Relaxed structures from a DFT study of TaI3 adsorbed on Al-terminated Al3Ta(110)

They can include metastable forms and reference structures, such as a clean host or a free molecule. Learned potentials proposed many of the starting structures, and made any amorphous part.

A slab (Al66I3Ta19), relaxed in rev-vdW-DF2 with the first 48 atoms held:
88
Lattice="10.8783 0 0 -2.7196 12.8247 0 0 0 25" pbc="T T F"
Al 1.36 2.138 6
Al 4.079 2.138 6
Al 6.799 2.138 6
Al 9.518 2.138 6
Al -1.36 6.412 6
Al 1.36 6.412 6
Al 4.079 6.412 6
Al 6.799 6.412 6
Al -1.36 10.687 6
Al 1.36 10.687 6
Al 4.079 10.687 6
Al 6.799 10.687 6
Al 0 0 7.36
Ta 2.72 0 7.36
Al 5.439 0 7.36
Ta 8.159 0 7.36
Ta 0 4.275 7.36
Al 2.72 4.275 7.36
Ta 5.439 4.275 7.36
Al 8.159 4.275 7.36
Al 0 8.55 7.36
Ta 2.72 8.55 7.36
Al 5.439 8.55 7.36
Ta 8.159 8.55 7.36
Al 1.36 2.138 8.72
Al 4.079 2.138 8.72
Al 6.799 2.138 8.72
Al 9.518 2.138 8.72
Al -1.36 6.412 8.72
Al 1.36 6.412 8.72
Al 4.079 6.412 8.72
Al 6.799 6.412 8.72
Al -1.36 10.687 8.72
Al 1.36 10.687 8.72
Al 4.079 10.687 8.72
Al 6.799 10.687 8.72
Ta 0 0 10.079
Al 2.72 0 10.079
Ta 5.439 0 10.079
Al 8.159 0 10.079
Al 0 4.275 10.079
Ta 2.72 4.275 10.079
Al 5.439 4.275 10.079
Ta 8.159 4.275 10.079
Ta 0 8.55 10.079
Al 2.72 8.55 10.079
Ta 5.439 8.55 10.079
Al 8.159 8.55 10.079
Al 1.364 2.138 11.419
Al 4.079 2.141 11.416
Al 6.797 2.14 11.414
Al 9.519 2.137 11.418
Al 1.359 6.409 11.414
Al 4.08 6.409 11.412
Al 6.805 6.41 11.44
Al 9.512 6.409 11.44
Al -1.356 10.697 11.422
Al 1.359 10.689 11.412
Al 4.08 10.69 11.414
Al 6.796 10.696 11.423
Ta 8.158 8.584 12.744
Ta 0 4.297 12.802
Ta 5.441 4.302 12.796
Ta 2.72 8.549 12.777
Ta 0.007 12.813 12.788
Ta 5.435 12.822 12.795
Al 8.16 4.25 12.945
Al 5.439 0.005 12.997
Al 2.72 4.278 13.012
Al 0.014 8.527 12.96
Al 5.426 8.531 12.96
Al 8.161 12.798 12.994
Al 1.36 2.135 14.065
Al 4.079 2.142 14.056
Al 6.794 2.14 14.065
Al 9.528 2.133 14.072
Al 1.38 6.418 14.091
Al 4.066 6.418 14.087
Al 1.377 10.685 14.057
Al 4.067 10.686 14.059
Al 6.81 6.337 14.188
Al 9.51 6.327 14.191
Al -1.322 10.706 14.154
Al 6.765 10.704 14.155
Ta 8.176 8.393 15.389
I 8.172 11.072 16.725
I -0.359 7.838 16.824
I 5.842 7.83 16.829

A slab (Al66I3Ta19), relaxed in rev-vdW-DF2 with the first 48 atoms held:
88
Lattice="10.8783 0 0 -2.7196 12.8247 0 0 0 25" pbc="T T F"
Al 1.36 2.138 6
Al 4.079 2.138 6
Al 6.799 2.138 6
Al 9.518 2.138 6
Al -1.36 6.412 6
Al 1.36 6.412 6
Al 4.079 6.412 6
Al 6.799 6.412 6
Al -1.36 10.687 6
Al 1.36 10.687 6
Al 4.079 10.687 6
Al 6.799 10.687 6
Al 0 0 7.36
Ta 2.72 0 7.36
Al 5.439 0 7.36
Ta 8.159 0 7.36
Ta 0 4.275 7.36
Al 2.72 4.275 7.36
Ta 5.439 4.275 7.36
Al 8.159 4.275 7.36
Al 0 8.55 7.36
Ta 2.72 8.55 7.36
Al 5.439 8.55 7.36
Ta 8.159 8.55 7.36
Al 1.36 2.138 8.72
Al 4.079 2.138 8.72
Al 6.799 2.138 8.72
Al 9.518 2.138 8.72
Al -1.36 6.412 8.72
Al 1.36 6.412 8.72
Al 4.079 6.412 8.72
Al 6.799 6.412 8.72
Al -1.36 10.687 8.72
Al 1.36 10.687 8.72
Al 4.079 10.687 8.72
Al 6.799 10.687 8.72
Ta 0 0 10.079
Al 2.72 0 10.079
Ta 5.439 0 10.079
Al 8.159 0 10.079
Al 0 4.275 10.079
Ta 2.72 4.275 10.079
Al 5.439 4.275 10.079
Ta 8.159 4.275 10.079
Ta 0 8.55 10.079
Al 2.72 8.55 10.079
Ta 5.439 8.55 10.079
Al 8.159 8.55 10.079
Al 1.357 2.14 11.414
Al 4.08 2.137 11.418
Al 6.803 2.138 11.419
Al 9.518 2.141 11.416
Al -1.359 6.409 11.412
Al 1.366 6.41 11.44
Al 4.073 6.409 11.44
Al 6.798 6.409 11.414
Al -1.359 10.69 11.414
Al 1.357 10.697 11.422
Al 4.083 10.697 11.422
Al 6.798 10.689 11.412
Ta 2.719 8.584 12.744
Ta 0.002 4.302 12.796
Ta 5.438 4.297 12.802
Ta 8.159 8.549 12.777
Ta -0.005 12.822 12.795
Ta 5.446 12.813 12.789
Al 2.72 4.25 12.946
Al -0.001 0.005 12.998
Al 8.159 4.278 13.012
Al -0.013 8.531 12.96
Al 5.453 8.527 12.96
Al 2.721 12.799 12.994
Al 1.355 2.14 14.065
Al 4.088 2.133 14.072
Al 6.798 2.135 14.065
Al 9.517 2.142 14.056
Al 6.818 6.418 14.09
Al 9.504 6.419 14.087
Al -1.373 10.686 14.059
Al 6.815 10.685 14.058
Al 1.37 6.336 14.189
Al 4.07 6.328 14.19
Al 1.325 10.706 14.155
Al 4.116 10.706 14.154
Ta 2.731 8.394 15.388
I 2.724 11.072 16.724
I 0.394 7.829 16.825
I 5.073 7.837 16.824

A slab (Al66I3Ta19), relaxed in rev-vdW-DF2 with the first 48 atoms held:
88
Lattice="10.8783 0 0 -2.7196 12.8247 0 0 0 25" pbc="T T F"
Al 1.36 2.138 6
Al 4.079 2.138 6
Al 6.799 2.138 6
Al 9.518 2.138 6
Al -1.36 6.412 6
Al 1.36 6.412 6
Al 4.079 6.412 6
Al 6.799 6.412 6
Al -1.36 10.687 6
Al 1.36 10.687 6
Al 4.079 10.687 6
Al 6.799 10.687 6
Al 0 0 7.36
Ta 2.72 0 7.36
Al 5.439 0 7.36
Ta 8.159 0 7.36
Ta 0 4.275 7.36
Al 2.72 4.275 7.36
Ta 5.439 4.275 7.36
Al 8.159 4.275 7.36
Al 0 8.55 7.36
Ta 2.72 8.55 7.36
Al 5.439 8.55 7.36
Ta 8.159 8.55 7.36
Al 1.36 2.138 8.72
Al 4.079 2.138 8.72
Al 6.799 2.138 8.72
Al 9.518 2.138 8.72
Al -1.36 6.412 8.72
Al 1.36 6.412 8.72
Al 4.079 6.412 8.72
Al 6.799 6.412 8.72
Al -1.36 10.687 8.72
Al 1.36 10.687 8.72
Al 4.079 10.687 8.72
Al 6.799 10.687 8.72
Ta 0 0 10.079
Al 2.72 0 10.079
Ta 5.439 0 10.079
Al 8.159 0 10.079
Al 0 4.275 10.079
Ta 2.72 4.275 10.079
Al 5.439 4.275 10.079
Ta 8.159 4.275 10.079
Ta 0 8.55 10.079
Al 2.72 8.55 10.079
Ta 5.439 8.55 10.079
Al 8.159 8.55 10.079
Al 1.363 2.138 11.419
Al 4.079 2.141 11.416
Al 6.796 2.14 11.414
Al 9.518 2.137 11.418
Al 1.359 6.409 11.413
Al 4.08 6.409 11.413
Al 6.805 6.41 11.441
Al 9.512 6.409 11.44
Al -1.357 10.696 11.422
Al 1.359 10.689 11.412
Al 4.08 10.689 11.413
Al 6.796 10.697 11.422
Ta 8.158 8.584 12.744
Ta -0.002 4.297 12.802
Ta 5.44 4.302 12.796
Ta 2.72 8.549 12.777
Ta 0.006 12.813 12.789
Ta 5.434 12.822 12.794
Al 8.159 4.25 12.946
Al 5.438 0.005 12.997
Al 2.719 4.278 13.012
Al 0.014 8.528 12.958
Al 5.426 8.531 12.961
Al 8.16 12.799 12.994
Al 1.358 2.135 14.065
Al 4.078 2.142 14.056
Al 6.793 2.139 14.065
Al 9.527 2.132 14.072
Al 1.379 6.419 14.088
Al 4.064 6.418 14.088
Al 1.375 10.685 14.058
Al 4.065 10.686 14.059
Al 6.808 6.334 14.19
Al 9.508 6.331 14.189
Al -1.324 10.705 14.154
Al 6.763 10.707 14.155
Ta 8.161 8.394 15.388
I 8.159 11.072 16.725
I -0.379 7.831 16.826
I 5.821 7.837 16.826

A slab (Al66I3Ta19), relaxed in rev-vdW-DF2 with the first 48 atoms held:
88
Lattice="10.8783 0 0 -2.7196 12.8247 0 0 0 25" pbc="T T F"
Al 1.36 2.138 6
Al 4.079 2.138 6
Al 6.799 2.138 6
Al 9.518 2.138 6
Al -1.36 6.412 6
Al 1.36 6.412 6
Al 4.079 6.412 6
Al 6.799 6.412 6
Al -1.36 10.687 6
Al 1.36 10.687 6
Al 4.079 10.687 6
Al 6.799 10.687 6
Al 0 0 7.36
Ta 2.72 0 7.36
Al 5.439 0 7.36
Ta 8.159 0 7.36
Ta 0 4.275 7.36
Al 2.72 4.275 7.36
Ta 5.439 4.275 7.36
Al 8.159 4.275 7.36
Al 0 8.55 7.36
Ta 2.72 8.55 7.36
Al 5.439 8.55 7.36
Ta 8.159 8.55 7.36
Al 1.36 2.138 8.72
Al 4.079 2.138 8.72
Al 6.799 2.138 8.72
Al 9.518 2.138 8.72
Al -1.36 6.412 8.72
Al 1.36 6.412 8.72
Al 4.079 6.412 8.72
Al 6.799 6.412 8.72
Al -1.36 10.687 8.72
Al 1.36 10.687 8.72
Al 4.079 10.687 8.72
Al 6.799 10.687 8.72
Ta 0 0 10.079
Al 2.72 0 10.079
Ta 5.439 0 10.079
Al 8.159 0 10.079
Al 0 4.275 10.079
Ta 2.72 4.275 10.079
Al 5.439 4.275 10.079
Ta 8.159 4.275 10.079
Ta 0 8.55 10.079
Al 2.72 8.55 10.079
Ta 5.439 8.55 10.079
Al 8.159 8.55 10.079
Al 1.362 2.138 11.42
Al 4.078 2.14 11.416
Al 6.795 2.14 11.414
Al 9.518 2.137 11.418
Al 1.359 6.409 11.412
Al 4.08 6.409 11.414
Al 6.805 6.409 11.443
Al 9.513 6.409 11.438
Al -1.356 10.696 11.422
Al 1.359 10.69 11.413
Al 4.08 10.689 11.413
Al 6.796 10.697 11.421
Ta 8.159 8.584 12.743
Ta -0.004 4.297 12.801
Ta 5.437 4.302 12.796
Ta 2.719 8.549 12.776
Ta 0.003 12.814 12.789
Ta 5.431 12.821 12.793
Al 8.159 4.249 12.947
Al 5.435 0.004 12.997
Al 2.716 4.278 13.011
Al 0.013 8.528 12.955
Al 5.425 8.53 12.964
Al 8.158 12.799 12.994
Al 1.355 2.135 14.065
Al 4.075 2.142 14.056
Al 6.79 2.139 14.065
Al 9.523 2.131 14.072
Al 1.374 6.418 14.082
Al 4.06 6.419 14.095
Al 1.37 10.684 14.059
Al 4.061 10.687 14.058
Al 6.804 6.321 14.196
Al 9.504 6.341 14.184
Al -1.33 10.698 14.153
Al 6.758 10.714 14.156
Ta 8.118 8.392 15.386
I 8.129 11.068 16.729
I -0.44 7.8 16.833
I 5.759 7.851 16.809

A slab (Al66I3Ta19), relaxed in rev-vdW-DF2 with the first 48 atoms held:
88
Lattice="10.8783 0 0 -2.7196 12.8247 0 0 0 25" pbc="T T F"
Al 1.36 2.138 6
Al 4.079 2.138 6
Al 6.799 2.138 6
Al 9.518 2.138 6
Al -1.36 6.412 6
Al 1.36 6.412 6
Al 4.079 6.412 6
Al 6.799 6.412 6
Al -1.36 10.687 6
Al 1.36 10.687 6
Al 4.079 10.687 6
Al 6.799 10.687 6
Al 0 0 7.36
Ta 2.72 0 7.36
Al 5.439 0 7.36
Ta 8.159 0 7.36
Ta 0 4.275 7.36
Al 2.72 4.275 7.36
Ta 5.439 4.275 7.36
Al 8.159 4.275 7.36
Al 0 8.55 7.36
Ta 2.72 8.55 7.36
Al 5.439 8.55 7.36
Ta 8.159 8.55 7.36
Al 1.36 2.138 8.72
Al 4.079 2.138 8.72
Al 6.799 2.138 8.72
Al 9.518 2.138 8.72
Al -1.36 6.412 8.72
Al 1.36 6.412 8.72
Al 4.079 6.412 8.72
Al 6.799 6.412 8.72
Al -1.36 10.687 8.72
Al 1.36 10.687 8.72
Al 4.079 10.687 8.72
Al 6.799 10.687 8.72
Ta 0 0 10.079
Al 2.72 0 10.079
Ta 5.439 0 10.079
Al 8.159 0 10.079
Al 0 4.275 10.079
Ta 2.72 4.275 10.079
Al 5.439 4.275 10.079
Ta 8.159 4.275 10.079
Ta 0 8.55 10.079
Al 2.72 8.55 10.079
Ta 5.439 8.55 10.079
Al 8.159 8.55 10.079
Al 1.362 2.135 11.411
Al 4.078 2.127 11.42
Al 6.803 2.129 11.424
Al 9.518 2.135 11.414
Al -1.358 6.416 11.409
Al 1.363 6.415 11.416
Al 4.088 6.415 11.442
Al 6.795 6.416 11.437
Al -1.36 10.684 11.416
Al 1.357 10.687 11.418
Al 4.08 10.688 11.418
Al 6.801 10.684 11.414
Ta 5.444 4.241 12.744
Ta 2.712 0.011 12.787
Ta 8.163 0.003 12.796
Ta 0.002 4.276 12.776
Ta 2.721 8.527 12.801
Ta 8.157 8.523 12.796
Al 5.441 8.574 12.946
Al 5.439 0.026 12.994
Al 2.709 4.297 12.965
Al 8.175 4.294 12.953
Al 0 8.547 13.012
Al 8.158 12.82 12.996
Al 1.34 2.138 14.056
Al 6.826 2.133 14.149
Al 9.527 2.14 14.06
Al -1.347 6.406 14.075
Al 1.339 6.405 14.1
Al -1.36 10.684 14.056
Al 1.359 10.69 14.064
Al 4.068 10.69 14.071
Al 6.802 10.686 14.065
Al 4.036 2.106 14.156
Al 4.087 6.517 14.196
Al 6.787 6.467 14.179
Ta 5.352 4.434 15.39
I 5.357 1.757 16.73
I 2.982 4.962 16.806
I 7.659 5.029 16.847
